Relaxed structures from a DFT study of a Ta vacancy in a stack of amorphous Al2O3 between TaN(001) electrodes with 4.8 more O per nm²

They can include metastable forms and reference structures, such as a clean host or a free molecule. Learned potentials proposed many of the starting structures, and made any amorphous part.

A periodic cell (Al74N65O123Ta64), relaxed in r2SCAN:
326
Lattice="11.2093 0 0 0 11.2093 0 0.498 0.6534 28.3626" pbc="T T T"
N 5.56 7.912 0.034
N 0.661 0.121 0.054
Ta 2.828 0.57 0.116
N 9.129 1.922 0.131
N 2.329 2.74 0.121
N 6.614 3.634 0.122
N 10.787 4.49 0.089
N 3.893 5.312 0.093
Ta 7.77 8.294 0.094
Ta 0.939 9.119 0.118
N 3.101 9.621 0.134
Ta 5.269 10.152 0.117
N 7.435 10.539 0.175
Ta 9.681 10.985 0.189
Ta 1.287 7.196 2.049
Ta 4.876 0.922 2.148
N 0.278 2.347 2.137
N 4.545 3.125 2.106
N 1.684 4.98 2.109
N 5.975 5.808 2.057
Ta 8.189 6.284 2.139
Ta 10.01 8.79 2.149
Ta 0.339 0.234 2.169
N 3.553 7.385 2.166
Ta 5.803 7.921 2.15
N 2.634 0.588 2.255
N 7.045 1.498 2.274
Ta 9.268 1.898 2.326
Ta 2.405 2.856 2.326
Ta 6.548 3.768 2.323
N 8.682 4.062 2.26
Ta 10.827 4.345 2.268
Ta 3.846 5.219 2.284
N 10.39 6.59 2.291
Ta 2.929 9.456 2.309
N 5.042 9.939 2.314
Ta 7.216 10.473 2.316
N 7.931 8.436 2.415
N 0.824 9.35 2.404
N 9.403 10.903 2.392
Ta 11.132 2.226 4.322
Ta 1.879 4.842 4.323
Ta 6.186 5.73 4.286
N 1.325 6.967 4.282
N 0.647 0.128 4.389
Ta 2.697 0.769 4.367
Ta 4.239 3.197 4.391
N 10.792 4.449 4.419
N 8.337 6.352 4.404
Ta 3.354 7.598 4.377
N 5.545 7.871 4.419
N 3.159 9.816 4.445
Ta 5.378 10.091 4.422
N 7.612 10.465 4.432
N 4.807 1.034 4.458
Ta 6.926 1.304 4.528
N 8.949 2.019 4.49
N 2.021 2.758 4.541
N 6.431 3.477 4.457
N 3.998 5.447 4.468
N 9.947 8.796 4.487
Ta 8.523 4.216 4.562
Ta 7.68 8.359 4.606
Ta 0.962 9.154 4.592
Ta 9.678 11.049 4.585
Ta 10.483 6.647 4.655
N 1.776 5.055 6.537
N 2.646 0.607 6.63
N 11.27 2.351 6.616
N 4.458 3.043 6.575
Ta 6.596 3.817 6.582
Ta 10.879 4.615 6.585
N 5.987 5.856 6.62
Ta 8.136 6.156 6.644
Ta 1.215 7.133 6.588
N 3.446 7.475 6.612
Ta 2.86 9.592 6.56
N 5.089 9.995 6.642
Ta 7.301 10.59 6.601
Ta 0.402 11.316 6.59
N 7.036 1.614 6.654
Ta 9.209 1.731 6.653
Ta 2.197 2.884 6.737
N 8.77 3.997 6.717
Ta 3.905 5.172 6.656
Ta 5.672 7.984 6.69
Ta 10.068 8.926 6.706
Ta 4.904 0.9 6.752
N 10.25 6.718 6.842
N 7.843 8.398 6.802
N 9.447 10.889 6.837
N 0.87 9.248 6.904
N 0.602 0.322 8.726
N 9.056 2.026 8.712
N 1.355 6.936 8.724
N 3.042 9.626 8.733
N 7.278 10.485 8.747
Ta 6.959 1.288 8.773
Ta 4.269 3.279 8.764
N 6.458 3.64 8.764
N 10.808 4.502 8.791
Ta 1.805 4.743 8.771
N 3.991 5.394 8.811
N 9.9 8.643 8.829
Ta 2.731 0.494 8.901
Ta 11.295 2.472 8.909
N 2.242 2.594 8.908
Ta 8.522 4.101 8.907
N 8.083 6.27 8.856
Ta 3.459 7.59 8.897
Ta 5.16 10.022 8.91
N 4.817 1.038 8.977
Ta 10.617 6.573 8.981
N 5.608 7.813 8.959
Ta 7.637 8.412 9.034
Ta 6.104 5.646 9.409
Ta 10.955 10.059 9.657
O 3.355 7.411 10.729
O 6.673 1.36 10.786
O 11.282 2.286 10.792
O 4.221 2.981 10.845
O 8.758 3.978 10.778
O 2.817 0.66 10.863
O 1.805 4.85 10.89
O 10.588 6.434 10.89
O 7.935 8.794 10.873
O 0.826 9.325 10.904
O 5.005 10.305 10.92
O 9.849 11.035 10.924
Al 4.749 1.121 10.984
O 6.116 5.355 11.205
Al 2.896 3.723 11.773
Al 10.677 1.138 11.919
Al 0.679 5.865 11.873
Al 8.823 9.863 11.902
Al 7.712 1.665 12.151
Al 9.613 3.95 12.279
Al 3.299 6.818 12.355
Al 4.285 9.613 12.378
O 9.386 2.176 12.607
Al 2.492 0.738 12.734
O 1.54 7.233 12.686
Al 0.97 9.092 12.695
O 4.451 1.02 12.763
Al 6.709 4.76 12.785
O 10.164 9.181 12.821
O 2.623 9.972 12.786
O 7.957 11.174 12.781
O 2.125 2.609 12.909
O 6.633 2.888 12.891
O 11.205 4.531 12.932
O 3.475 5.097 12.854
O 4.553 7.895 12.913
O 0.604 0.333 13.003
O 8.461 4.886 13.216
O 7.048 7.031 13.221
Al 5.465 1.961 13.873
Al 6.042 8.301 13.889
Al 8.461 6.448 14.024
O 5.193 9.95 13.961
Al 0.764 3.583 14.306
O 5.747 4.907 14.272
Al 3.978 4.581 14.523
O 10.049 7.095 14.471
O 7.9 9.138 14.516
Al 9.979 8.986 14.587
O 0.631 9.277 14.642
Al 7.941 10.995 14.571
O 2.686 0.437 14.765
O 6.654 1.036 14.846
O 4.272 2.779 14.847
Al 0.467 11.47 14.882
O 9.751 11.049 14.963
O 0.784 2.019 15.076
O 2.273 4.144 15.179
Al 3.919 10.4 15.166
Al 2.633 2.175 15.486
O 10.648 4.231 15.558
Al 6.048 6.02 15.608
O 4.012 6.129 15.613
O 7.826 6.271 15.63
Al 10.795 5.986 15.677
O 5.836 7.894 15.661
O 1.271 6.532 15.793
O 3.167 8.879 15.783
Al 1.495 8.328 15.887
Al 7.68 8.773 16.307
O 9.602 9.018 16.467
O 7.654 10.656 16.538
Al 6.338 0.711 16.583
O 4.801 11.034 16.603
Al 2.559 5.349 16.658
Al 4.249 7.752 16.657
O 0.389 11.131 16.684
Al 9.738 11.021 16.9
Al 9.75 3.446 16.96
O 8.14 4.082 17.06
O 9.653 1.696 17.242
O 2.55 1.876 17.249
O 9.938 6.333 17.173
O 6.104 5.482 17.285
O 3.963 4.263 17.355
Al 8.098 5.92 17.482
O 0.847 8.392 17.534
O 6.309 2.057 17.565
O 7.594 7.713 17.689
Al 10.339 7.948 17.719
Al 6.559 3.715 17.835
O 1.538 4.326 17.772
Al 1.56 0.504 17.904
O 3.146 6.849 17.879
O 4.97 8.788 17.998
Al 4.311 10.441 18.276
Al 2.973 3.258 18.431
O 2.613 10.436 18.353
O 10.204 3.886 18.678
Al 4.674 5.352 18.689
O 9.592 10.908 18.753
Al 1.842 7.676 18.872
Al 6.352 8.079 18.883
Al 10.004 1.456 18.992
Al 0.496 4.724 19.069
O 0.564 1.303 19.232
O 8.083 5.494 19.274
O 0.589 6.442 19.335
O 9.878 8.236 19.321
O 5.847 4.139 19.4
O 5.598 6.694 19.573
O 3.319 4.652 19.711
O 7.256 9.32 19.661
O 5.107 11.168 19.669
O 3.09 2.002 19.875
Al 9.008 9.683 20.014
Al 9.021 4.245 20.175
O 9.219 2.307 20.364
O 1.567 8.421 20.448
O 0.945 3.797 20.529
Al 6.603 5.486 20.536
Al 1.451 2.089 20.565
Al 11.037 7.648 20.6
Al 6.451 10.513 20.757
Al 4.37 1.162 21.01
O 8.18 10.984 21.066
O 10.068 5.317 21.266
O 7.605 4.235 21.374
Al 3.666 4.359 21.392
O 9.995 9.027 21.483
Al 8.717 1.278 21.719
O 4.975 5.504 21.713
O 5.92 0.662 21.844
O 7.677 6.828 21.807
O 5.873 9.143 21.851
Al 0.608 4.909 21.984
O 3.531 11.053 21.989
O 4.23 2.789 22.075
O 0.58 6.827 22.076
O 1.382 1.426 22.17
Al 1.751 8.18 22.331
O 10.155 0.598 22.542
O 2.363 4.936 22.537
Al 9.082 6.099 22.584
O 3.529 8.137 22.592
O 1.074 9.844 22.667
Al 6.873 8.005 22.824
Al 4.458 9.722 22.809
Al 10.52 10.066 22.752
O 7.712 2.058 22.949
Al 4.37 6.594 22.948
O 11.148 3.551 22.972
Al 7.44 3.786 23.041
Al 2.107 11.215 23.021
Al 11.188 1.843 23.319
Al 6.501 0.777 23.523
O 8.772 4.731 23.692
Al 4.531 3.03 23.842
O 5.83 7.011 23.827
O 9.8 7.155 23.865
O 5.981 4.112 23.966
O 7.8 8.827 24.04
O 5.606 10.331 24.079
O 1.582 7.825 24.328
O 5.128 1.508 24.424
O 3.877 5.701 24.394
O 3.176 10.299 24.368
O 1.067 0.801 24.538
Al 2.298 4.908 24.529
O 10.333 9.772 24.495
O 9.968 2.299 24.627
O 2.871 3.167 24.559
Al 10.227 4.077 24.553
O 0.48 5.243 24.582
O 7.779 11.422 24.681
Al 11.334 6.937 24.759
Al 5.544 5.538 25.08
Al 9.222 8.412 25.091
Al 6.996 9.918 25.284
Al 4.503 11.291 25.337
Al 2.492 8.92 25.363
Al 8.857 1.307 25.528
Al 2.063 1.991 25.586
Al 11.302 10.767 25.579
O 9.538 4.532 26.209
O 10.559 7.57 26.233
O 4.988 4.155 26.327
O 2.266 5.366 26.337
O 6.498 6.317 26.35
O 3.786 8.305 26.348
O 3.292 1.016 26.369
O 8.181 9.099 26.416
O 1.351 9.851 26.366
O 7.722 2.176 26.51
O 0.847 2.829 26.461
O 5.742 10.65 26.468
O 10.085 11.627 26.47
Ta 9.296 4.625 27.978
Ta 4.903 3.844 28.103
Ta 2.266 5.562 28.121
N 5.373 1.749 28.247
Ta 6.69 6.479 28.183
N 1.737 7.605 28.211
Ta 3.886 8.131 28.245
Ta 7.414 2.093 28.339
Ta 0.53 2.913 28.336
N 8.76 6.72 28.28
Ta 10.776 7.438 28.314
N 10.421 9.52 28.342

A periodic cell (Al74N65O123Ta64), relaxed in r2SCAN:
326
Lattice="11.2093 0 0 0 11.2093 0 0.498 0.6534 28.3626" pbc="T T T"
Ta 7.735 8.34 0.044
N 9.895 8.807 0.009
N 0.618 0.14 0.126
Ta 2.853 0.575 0.137
N 9.121 1.941 0.086
N 2.33 2.719 0.103
N 6.62 3.644 0.11
N 10.803 4.499 0.07
N 3.878 5.326 0.067
N 8.252 6.122 0.053
N 5.574 7.915 0.078
Ta 0.91 9.122 0.116
N 3.087 9.623 0.146
Ta 5.278 10.116 0.127
N 7.465 10.565 0.05
Ta 9.622 10.981 0.193
N 5.931 5.833 2.043
Ta 1.28 7.181 2
Ta 4.802 0.942 2.103
N 0.243 2.384 2.084
N 4.531 3.107 2.053
N 1.739 4.985 2.054
Ta 0.338 0.258 2.243
Ta 9.258 1.828 2.249
N 10.334 6.6 2.208
N 3.525 7.391 2.159
Ta 5.725 7.998 2.231
N 7.957 8.311 2.212
Ta 10.103 8.84 2.167
Ta 7.23 10.381 2.188
N 2.593 0.589 2.346
N 6.994 1.439 2.277
Ta 2.397 2.824 2.307
Ta 6.541 3.74 2.311
N 8.702 4.016 2.286
Ta 10.89 4.41 2.303
Ta 3.866 5.202 2.26
Ta 8.097 6.147 2.267
Ta 2.994 9.508 2.328
N 0.928 9.362 2.396
N 9.363 10.87 2.412
N 5.068 10.034 2.454
N 1.374 6.978 4.235
Ta 11.148 2.244 4.28
Ta 4.235 3.171 4.298
Ta 1.725 4.83 4.286
Ta 6.138 5.65 4.283
Ta 7.626 8.359 4.346
N 4.848 0.973 4.442
N 9.033 1.972 4.441
N 10.708 4.432 4.443
Ta 3.409 7.569 4.376
N 5.53 7.753 4.433
N 9.826 8.768 4.376
N 7.316 10.473 4.407
N 2.04 2.754 4.505
N 6.401 3.446 4.471
N 3.897 5.36 4.494
N 8.294 6.297 4.476
N 2.95 9.751 4.502
N 0.52 11.307 4.454
Ta 2.69 0.712 4.602
Ta 7.01 1.369 4.643
Ta 8.505 4.124 4.607
Ta 10.483 6.668 4.569
Ta 0.822 9.082 4.588
Ta 9.519 10.934 4.599
Ta 5.154 9.946 4.653
N 4.458 3.244 6.533
N 1.741 4.829 6.533
Ta 1.188 7.033 6.534
Ta 9.121 1.683 6.648
N 11.252 2.314 6.598
Ta 6.624 3.792 6.633
Ta 10.809 4.632 6.57
N 6.005 5.838 6.588
Ta 8.161 6.059 6.636
N 3.37 7.389 6.622
Ta 5.525 8.03 6.647
N 7.733 8.329 6.648
Ta 9.922 8.814 6.627
Ta 7.463 10.55 6.648
Ta 0.271 11.303 6.624
N 2.458 0.416 6.721
Ta 4.574 1.125 6.703
Ta 2.293 2.633 6.659
N 8.798 3.875 6.734
Ta 3.175 9.548 6.664
N 6.864 1.51 6.771
Ta 3.864 5.271 6.796
N 10.222 6.691 6.799
N 0.911 9.219 6.792
N 5.296 10.262 6.791
N 9.495 10.824 6.912
N 10.871 4.41 8.691
N 1.245 7.007 8.746
Ta 7.131 1.276 8.833
N 9.06 1.946 8.79
N 2.1 2.709 8.822
Ta 4.243 3.293 8.8
N 6.47 3.722 8.793
Ta 1.899 4.859 8.779
N 9.954 8.622 8.762
N 2.906 9.595 8.837
N 7.239 10.457 8.783
N 0.481 11.404 8.788
Ta 2.593 0.636 8.907
N 4.796 1.049 8.897
Ta 11.139 2.21 8.937
Ta 8.627 4.133 8.895
N 8.162 6.304 8.934
Ta 3.383 7.367 8.933
N 5.679 7.886 8.863
Ta 5.017 9.951 8.883
N 4.104 5.398 9.001
Ta 10.33 6.525 9.058
Ta 7.88 8.508 9.099
Ta 0.807 9.344 9.068
Ta 6.164 5.695 9.435
O 2.785 0.732 10.846
O 6.66 1.331 10.759
O 11.297 2.303 10.79
O 4.197 2.997 10.84
O 8.823 3.931 10.775
O 3.349 7.409 10.768
Al 4.745 1.11 10.942
O 1.784 4.889 10.879
O 10.539 6.394 10.912
O 8.044 8.835 10.89
O 0.753 9.314 10.88
O 4.957 10.305 10.886
O 9.379 0.319 11.152
O 6.202 5.348 11.215
Al 2.872 3.756 11.773
Al 0.676 5.896 11.9
Al 8.862 10.025 11.89
Al 10.66 1.188 11.961
Al 7.928 1.478 12.04
Al 9.613 3.973 12.33
Al 3.274 6.871 12.414
Al 4.278 9.675 12.404
Al 2.487 0.755 12.728
O 4.452 0.996 12.722
Al 6.742 4.568 12.75
O 1.509 7.278 12.689
Al 0.909 9.206 12.676
O 2.6 10.011 12.739
O 9.466 2.265 12.792
O 6.731 2.764 12.837
O 3.448 5.125 12.847
O 10.163 9.285 12.823
O 2.109 2.626 12.895
O 4.529 7.953 12.944
O 7.767 11.094 12.903
O 0.609 0.325 12.998
O 11.216 4.578 12.959
O 8.436 4.96 13.167
O 7.101 7.256 13.172
Al 5.522 1.899 13.832
Al 6.026 8.365 13.929
Al 8.414 6.524 13.983
O 5.172 9.997 14.003
O 5.765 4.916 14.195
Al 0.754 3.582 14.314
Al 3.994 4.565 14.485
O 10.022 7.144 14.46
Al 9.945 9.035 14.591
O 7.941 9.18 14.65
O 0.615 9.319 14.654
Al 7.921 11.031 14.651
O 2.707 0.446 14.761
O 4.302 2.769 14.777
O 6.639 1.066 14.946
Al 0.456 11.476 14.89
O 9.748 11.087 14.998
O 0.801 2.018 15.077
O 2.289 4.123 15.169
Al 3.919 10.421 15.218
Al 2.656 2.18 15.469
O 10.646 4.241 15.559
Al 6.042 6.012 15.573
Al 10.769 6.006 15.64
O 4.008 6.097 15.584
O 7.815 6.225 15.589
O 5.799 7.869 15.654
O 1.261 6.533 15.771
O 3.16 8.884 15.795
Al 1.486 8.333 15.866
Al 7.755 8.869 16.402
O 9.644 9.066 16.531
Al 2.565 5.331 16.625
Al 4.254 7.746 16.645
O 7.671 10.712 16.642
Al 6.326 0.744 16.662
O 4.799 11.046 16.652
O 0.409 11.149 16.699
Al 9.768 11.045 16.932
Al 9.746 3.458 16.957
O 8.13 4.076 17.068
O 2.579 1.878 17.239
O 9.929 6.35 17.151
O 9.671 1.712 17.263
O 6.098 5.496 17.269
O 3.978 4.258 17.352
Al 8.086 5.925 17.445
O 0.879 8.381 17.532
O 6.284 2.073 17.664
O 7.59 7.714 17.68
Al 10.374 7.941 17.73
O 1.55 4.319 17.758
Al 1.579 0.52 17.908
Al 6.544 3.739 17.851
O 3.173 6.825 17.875
O 4.964 8.787 18.004
Al 4.305 10.433 18.301
Al 2.991 3.257 18.42
O 2.61 10.447 18.389
O 10.208 3.907 18.677
Al 4.653 5.385 18.678
O 9.627 10.93 18.79
Al 1.865 7.666 18.866
Al 6.354 8.087 18.879
Al 10.026 1.481 19.006
Al 0.513 4.724 19.055
O 0.586 1.331 19.233
O 8.077 5.507 19.256
O 0.599 6.442 19.326
O 9.892 8.236 19.326
O 5.828 4.176 19.411
O 5.593 6.714 19.577
O 3.307 4.668 19.708
O 7.272 9.329 19.652
O 5.116 11.165 19.681
O 3.108 2.016 19.876
Al 9.027 9.69 20.017
Al 9.027 4.269 20.158
O 9.233 2.326 20.374
O 1.584 8.41 20.445
O 0.946 3.807 20.527
Al 6.601 5.497 20.519
Al 1.47 2.107 20.565
Al 11.046 7.637 20.598
Al 6.467 10.519 20.755
Al 4.388 1.172 21.002
O 8.193 10.982 21.083
O 10.074 5.346 21.256
O 7.615 4.256 21.367
Al 3.677 4.366 21.381
O 10.008 9.025 21.488
Al 8.727 1.287 21.716
O 4.975 5.518 21.714
O 5.935 0.672 21.843
O 7.682 6.843 21.801
O 5.88 9.152 21.846
Al 0.613 4.917 21.973
O 3.542 11.068 21.984
O 4.247 2.797 22.069
O 0.598 6.832 22.085
O 1.393 1.447 22.173
Al 1.764 8.194 22.315
O 10.165 0.611 22.549
O 2.366 4.927 22.536
Al 9.079 6.105 22.573
O 3.538 8.153 22.595
O 1.087 9.858 22.66
Al 10.533 10.079 22.742
Al 6.874 8.011 22.816
Al 4.466 9.737 22.8
Al 4.375 6.607 22.945
O 7.726 2.07 22.951
O 11.139 3.569 22.968
Al 7.445 3.797 23.029
Al 2.117 11.231 23.013
Al 11.196 1.863 23.317
Al 6.513 0.789 23.519
O 8.77 4.745 23.692
Al 4.546 3.031 23.833
O 5.837 7.018 23.828
O 9.807 7.156 23.859
O 5.987 4.122 23.955
O 7.802 8.828 24.038
O 5.614 10.342 24.07
O 1.589 7.845 24.33
O 5.144 1.515 24.43
O 3.878 5.714 24.391
O 3.182 10.321 24.364
O 1.072 0.81 24.534
O 2.885 3.161 24.549
Al 2.307 4.9 24.506
O 10.341 9.772 24.487
O 9.983 2.316 24.64
Al 10.224 4.096 24.554
O 0.488 5.246 24.588
Al 11.349 6.941 24.735
O 7.793 11.425 24.677
Al 5.547 5.543 25.067
Al 9.232 8.412 25.065
Al 6.995 9.927 25.267
Al 4.517 11.295 25.344
Al 2.497 8.946 25.356
Al 8.863 1.32 25.523
Al 2.088 1.985 25.579
Al 11.305 10.781 25.564
O 9.531 4.575 26.22
O 10.571 7.555 26.23
O 5.005 4.165 26.312
O 2.279 5.317 26.322
O 6.505 6.327 26.348
O 3.806 8.343 26.33
O 3.3 1.009 26.376
O 0.854 2.813 26.447
O 8.193 9.094 26.404
O 1.345 9.871 26.366
O 7.714 2.213 26.47
O 5.753 10.628 26.463
O 10.088 11.622 26.47
Ta 9.291 4.643 27.992
Ta 4.928 3.847 28.089
Ta 2.255 5.489 28.106
N 1.78 7.596 28.12
N 5.388 1.735 28.208
Ta 6.643 6.47 28.179
Ta 3.84 8.144 28.225
Ta 7.409 2.109 28.297
Ta 0.527 2.917 28.304
Ta 10.906 7.423 28.275
